Relaxed surfaces of BiWNb6 (F4132)

Miller indices refer to the conventional cell with roughly a = 10.6 Å. A slab's termination, or an adsorbate's site, needn't be the most stable one. Unless it was free, the lattice is the bulk crystal's, which may come from another functional.

A (111) slab (8 Bi, 48 Nb and 8 W atoms), relaxed in r2SCAN:
64
Lattice="7.4907 0 0 0 12.9743 0 0 0 27.0123" pbc="T T F"
Nb 5.816 0.22 7.733
Nb 1.036 1.297 7.748
Nb 0.676 11.43 7.731
Bi 3.791 2.426 7.954
Bi 7.473 8.538 7.97
Nb 5.628 10.931 8.991
Nb 2.801 12.375 9.01
Nb 6.676 2.677 9.074
Nb 6.306 5.819 9.102
Nb 3.004 9.171 9.087
Nb 1.695 4.518 9.157
W 3.726 6.505 9.911
W 0.025 12.96 9.852
Nb 4.698 0.539 10.402
Nb 1.876 2.189 10.418
Nb 4.704 3.831 10.442
Nb 0.884 6.99 10.372
Nb 5.562 8.655 10.371
Nb 1.005 10.239 10.383
W 7.474 4.343 11.242
W 3.758 10.796 11.195
Nb 6.593 1.668 11.911
Nb 2.763 4.875 11.925
Nb 5.636 6.473 11.944
Nb 2.814 8.109 11.896
Nb 6.517 11.333 11.875
Nb 1.92 12.922 11.892
Bi 7.479 8.648 12.739
Bi 3.76 2.175 12.774
Nb 0.909 2.78 13.526
Nb 5.706 4.346 13.521
Nb 0.891 5.893 13.515
Nb 4.636 9.243 13.497
Nb 1.961 10.791 13.492
Nb 4.654 12.357 13.486
Bi 0.014 12.962 14.238
Bi 3.733 6.489 14.273
Nb 2.847 0.495 15.101
Nb 5.665 2.215 15.12
Nb 2.772 3.803 15.137
Nb 6.56 7.027 15.117
Nb 1.891 8.664 15.069
Nb 6.508 10.261 15.087
W 0.013 4.34 15.818
W 3.729 10.794 15.77
Nb 0.953 1.624 16.61
Nb 4.75 4.898 16.63
Nb 1.817 6.482 16.642
Nb 4.629 8.147 16.64
Nb 0.958 11.306 16.57
Nb 5.621 12.947 16.594
W 7.471 8.631 17.101
W 3.77 2.176 17.16
Nb 6.75 5.966 17.925
Nb 2.561 9.317 17.91
Nb 5.441 10.618 17.856
Nb 2.93 12.46 17.938
Nb 6.546 2.762 18.003
Nb 1.883 4.206 18.021
Bi 3.727 6.599 19.042
Bi 0.046 12.71 19.058
Nb 4.781 0.866 19.265
Nb 2.07 1.942 19.279
Nb 4.422 3.707 19.281

A (111) slab (4 Bi, 24 Nb and 4 W atoms), relaxed in r2SCAN with the first 12 atoms held:
32
Lattice="7.4907 0 0 -3.7454 6.4871 0 0 0 26.2477" pbc="T T F"
W 0 4.325 11.213
Nb -0.893 1.647 11.907
Nb 2.766 4.89 11.907
Nb -1.873 6.437 11.907
Bi 3.745 2.162 12.742
Nb 0.893 2.778 13.506
Nb -1.786 4.325 13.506
Nb 0.893 5.872 13.506
Bi 0 0 14.271
Nb 2.852 0.516 15.106
Nb 5.618 2.212 15.106
Nb 2.766 3.759 15.106
Nb 5.835 0.143 7.702
Nb 0.952 1.363 7.702
Nb 4.45 4.982 7.702
Bi 3.745 2.162 7.879
Nb -0.872 2.659 9.013
Nb 1.879 4.403 9.013
Nb -1.007 5.913 9.013
W 0 0 9.845
Nb 4.682 0.525 10.398
Nb 1.859 2.17 10.398
Nb 4.696 3.792 10.398
W 0 4.325 15.757
Nb 0.885 1.694 16.593
Nb -2.721 4.874 16.593
Nb 1.836 6.406 16.593
W 3.745 2.162 17.134
Nb -1.092 2.85 17.9
Nb 1.823 4.117 17.9
Nb -0.731 6.007 17.9
Bi 0 0 18.924

A (311) slab (8 Bi, 48 Nb and 8 W atoms), relaxed in r2SCAN with the first 24 atoms held:
64
Lattice="7.4907 0 0 -3.7454 12.4219 0 0 0 27.4827" pbc="T T F"
Nb 5.618 2.337 11.419
Nb 4.725 5.299 11.419
Nb 0.893 11.51 11.419
Bi 0 0 11.782
Nb -0.893 7.045 12.108
Nb -1.786 10.163 12.181
Nb 2.852 0.86 12.255
Bi 3.745 7.905 12.58
Nb 0.979 2.606 12.943
Nb 1.873 5.568 12.943
Nb 0.893 8.817 12.943
W 3.745 3.388 13.379
Nb -0.979 4.222 13.705
Nb 5.532 1.129 13.778
Nb 2.766 10.459 13.852
W 0 11.293 14.177
Nb 4.639 5.864 14.613
Nb -1.873 9.112 14.613
Nb -2.766 12.075 14.613
Bi 0 6.776 14.976
Nb 2.852 1.399 15.302
Nb 1.959 4.517 15.375
Nb 2.852 7.636 15.449
Bi 0 2.259 15.774
Nb -2.338 12.086 7.442
Nb -1.277 9.259 7.719
W 3.631 10.228 7.878
Nb 1.822 8.149 8.319
Nb 0.808 10.853 8.331
Bi 3.841 5.672 8.356
Nb 1.04 4.678 8.622
Nb 6.491 0.146 9.047
Bi 3.71 1.227 9.137
Nb 5.872 3.554 9.123
Nb -0.808 6.48 9.127
Nb 4.735 8.205 9.743
Nb 0.864 2.003 9.814
Nb -1.879 11.262 9.803
W 0 9.033 10.227
Nb 1.869 6.782 10.541
Nb 2.802 9.87 10.547
Nb 2.795 3.669 10.649
W 0.017 4.52 11.067
Nb 4.628 3.104 16.168
Nb 0.942 9.368 16.195
Nb 1.853 12.375 16.167
W 3.732 10.147 16.495
Nb -0.958 10.993 16.909
Nb -0.941 4.811 17.005
Nb -1.887 7.912 17.001
W 3.721 5.628 17.301
Nb 0.819 0.186 17.642
Nb 0.988 6.499 17.784
Nb 1.879 3.385 17.895
Bi 3.656 1.004 18.429
Nb 2.916 8.185 18.43
Nb 2.068 11.111 18.439
Nb 6.482 2.099 18.55
Nb -2.711 9.974 18.93
Nb 4.575 3.763 19.176
Nb 5.411 6.496 19.211
Bi 0.064 8.948 19.238
W -0.07 4.366 19.432
Nb 2.493 5.459 19.78

A (100) slab (4 Bi, 24 Nb and 4 W atoms), relaxed in r2SCAN:
32
Lattice="7.4907 0 0 0 7.4907 0 0 0 25.3735" pbc="T T F"
Nb 2.255 5.306 7.579
Bi 7.438 0.038 8.418
W 3.798 3.698 8.759
Nb 6.541 4.643 8.801
Nb 2.833 0.852 8.91
Nb 1.099 2.888 8.858
Nb 4.601 6.477 8.896
Nb 5.447 1.943 9.841
Nb 1.871 5.614 10.066
Nb 2.811 2.766 11.329
Nb 4.615 4.74 11.334
Nb 0.939 0.884 11.371
Bi 7.419 3.709 11.408
Nb 6.51 6.589 11.357
W 3.703 7.484 11.418
Nb 5.536 1.744 12.655
Nb 1.791 5.746 12.719
W 7.449 0.007 13.955
Nb 2.765 0.902 14.016
Nb 0.869 2.75 14.039
Bi 3.674 3.782 13.965
Nb 6.556 4.725 14.044
Nb 4.685 6.606 14.002
Nb 5.616 1.877 15.307
Nb 1.701 5.548 15.533
Nb 0.856 1.014 16.477
Nb 4.845 4.602 16.515
Nb 6.578 6.639 16.464
Nb 2.796 2.848 16.573
W 0.053 3.792 16.614
Bi 3.692 7.453 16.956
Nb 6.001 2.185 17.795

A (211) slab (10 Bi, 60 Nb and 10 W atoms), relaxed in r2SCAN with the first 32 atoms held:
80
Lattice="7.4907 0 0 0 18.3484 0 0 0 26.5735" pbc="T T F"
Nb 6.597 0.765 11.565
Nb 0.979 14.596 11.615
Nb 0.893 5.281 11.665
Nb 6.511 9.939 11.715
Nb 1.873 17.513 12.131
Bi 3.745 1.529 12.181
Nb 5.704 3.823 12.181
Bi 3.745 6.116 12.181
Nb 1.873 8.48 12.23
W 3.745 10.703 12.181
Nb 5.532 12.997 12.181
W 3.745 15.29 12.181
Nb 6.511 16.055 12.647
Nb 0.893 2.364 12.696
Nb 0.979 11.397 12.746
Nb 6.597 6.881 12.796
Nb 2.852 12.997 13.728
Nb 4.725 8.48 13.778
Nb 4.639 17.513 13.827
Nb 2.766 3.823 13.877
Bi 0 0 14.343
W 0 4.587 14.343
Nb 1.786 6.881 14.343
W 0 9.174 14.343
Nb 5.618 11.397 14.293
Bi 0 13.761 14.343
Nb 1.959 16.055 14.343
Nb 5.618 2.364 14.393
Nb 2.766 9.939 14.809
Nb 4.725 5.281 14.909
Nb 4.639 14.596 14.859
Nb 2.852 0.765 14.958
Nb 6.319 3.53 7.771
Bi 3.788 18.298 7.754
Nb 1.949 2.474 7.982
W 3.595 4.548 8.181
Nb 6.822 0.655 8.635
Nb 0.902 5.174 8.607
Nb 4.799 2.208 9.479
Nb 2.731 6.762 9.525
Nb 2.617 15.993 9.637
Bi 7.407 7.781 9.807
Bi 0.072 12.354 9.826
Nb 5.64 5.314 9.876
Nb 4.773 11.368 9.875
Nb 1.868 0.805 9.975
W 0.037 3.037 10.096
Nb 5.424 14.772 10.142
Nb 2.068 10.081 10.172
W 0.023 16.851 10.207
Nb 2.86 3.778 10.545
Nb 4.625 17.495 10.524
Nb 4.567 8.457 10.667
Nb 2.911 13.02 10.666
Nb 6.63 6.862 15.876
Nb 0.846 11.46 15.938
Nb 0.926 2.318 16.01
Nb 6.521 16.053 16.003
W 3.739 2.999 16.362
Nb 1.871 5.245 16.433
Nb 5.888 9.83 16.388
Nb 5.622 0.746 16.544
Nb 1.856 14.551 16.505
W 3.728 16.818 16.466
Bi 3.79 7.711 16.657
Nb 0.947 8.528 16.721
Bi 3.695 12.083 16.732
Nb 6.512 3.81 16.963
Nb 6.476 13.141 17.011
Nb 0.968 17.534 17.075
Nb 4.415 5.111 17.886
Nb 2.91 0.764 18
Nb 4.525 14.695 18.02
Nb 2.036 3.529 18.4
Nb 5.514 17.363 18.506
W 7.362 15.235 18.576
Nb 1.378 13.315 18.675
Nb 4.783 2.405 18.772
Nb 2.444 16.145 18.922
Bi 0.057 1.36 18.978
